Relaxed structures: Ag2HgSiS4

In Ag2HgSiS4, every Hg atom was replaced by Zn or Cd. Each began in the structure of Ag2HgSiS4, and the atoms and the lattice relaxed within its symmetry.

Ag2HgSiS4 (I-42m), relaxed in optPBE-vdW (VASP):
{"group": "I-42m", "cell": {"a": 5.665, "c": 11.632}, "sites": [["Ag", "4d", 0, 0.5, 0.25], ["Hg", "2a", 0, 0, 0], ["S", "8i", 0.2137, 0.2137, 0.6134], ["Si", "2b", 0, 0, 0.5]]}

Ag2HgSiS4 (I-42m), relaxed in r2SCAN+D3(BJ)-ATM+SOC (our DFT code):
{"group": "I-42m", "cell": {"a": 5.524, "c": 11.557}, "sites": [["Ag", "4d", 0, 0.5, 0.25], ["Hg", "2a", 0, 0, 0], ["S", "8i", 0.2165, 0.2165, 0.6127], ["Si", "2b", 0, 0, 0.5]]}

Ag2ZnSiS4 (I-42m), relaxed in PBEsol (our DFT code):
{"group": "I-42m", "cell": {"a": 5.243, "c": 11.739}, "sites": [["Ag", "4d", 0, 0.5, 0.25], ["S", "8i", 0.2337, 0.2337, 0.6082], ["Si", "2b", 0, 0, 0.5], ["Zn", "2a", 0, 0, 0]]}

Ag2ZnSiS4 (I-42m), relaxed in optPBE-vdW (VASP):
{"group": "I-42m", "cell": {"a": 5.323, "c": 12.169}, "sites": [["Ag", "4d", 0, 0.5, 0.25], ["S", "8i", 0.2313, 0.2313, 0.6058], ["Si", "2b", 0, 0, 0.5], ["Zn", "2a", 0, 0, 0]]}

Ag2ZnSiS4 (I-42m), relaxed in r2SCAN+D3(BJ)-ATM+SOC (our DFT code):
{"group": "I-42m", "cell": {"a": 5.229, "c": 11.988}, "sites": [["Ag", "4d", 0, 0.5, 0.25], ["S", "8i", 0.2326, 0.2326, 0.6059], ["Si", "2b", 0, 0, 0.5], ["Zn", "2a", 0, 0, 0]]}

Ag2CdSiS4 (I-42m), relaxed in optPBE-vdW (VASP):
{"group": "I-42m", "cell": {"a": 5.616, "c": 11.709}, "sites": [["Ag", "4d", 0, 0.5, 0.25], ["Cd", "2a", 0, 0, 0], ["S", "8i", 0.2166, 0.2166, 0.6118], ["Si", "2b", 0, 0, 0.5]]}

Ag2CdSiS4 (I-42m), relaxed in r2SCAN+D3(BJ)-ATM+SOC (our DFT code):
{"group": "I-42m", "cell": {"a": 5.526, "c": 11.513}, "sites": [["Ag", "4d", 0, 0.5, 0.25], ["Cd", "2a", 0, 0, 0], ["S", "8i", 0.2177, 0.2177, 0.612], ["Si", "2b", 0, 0, 0.5]]}
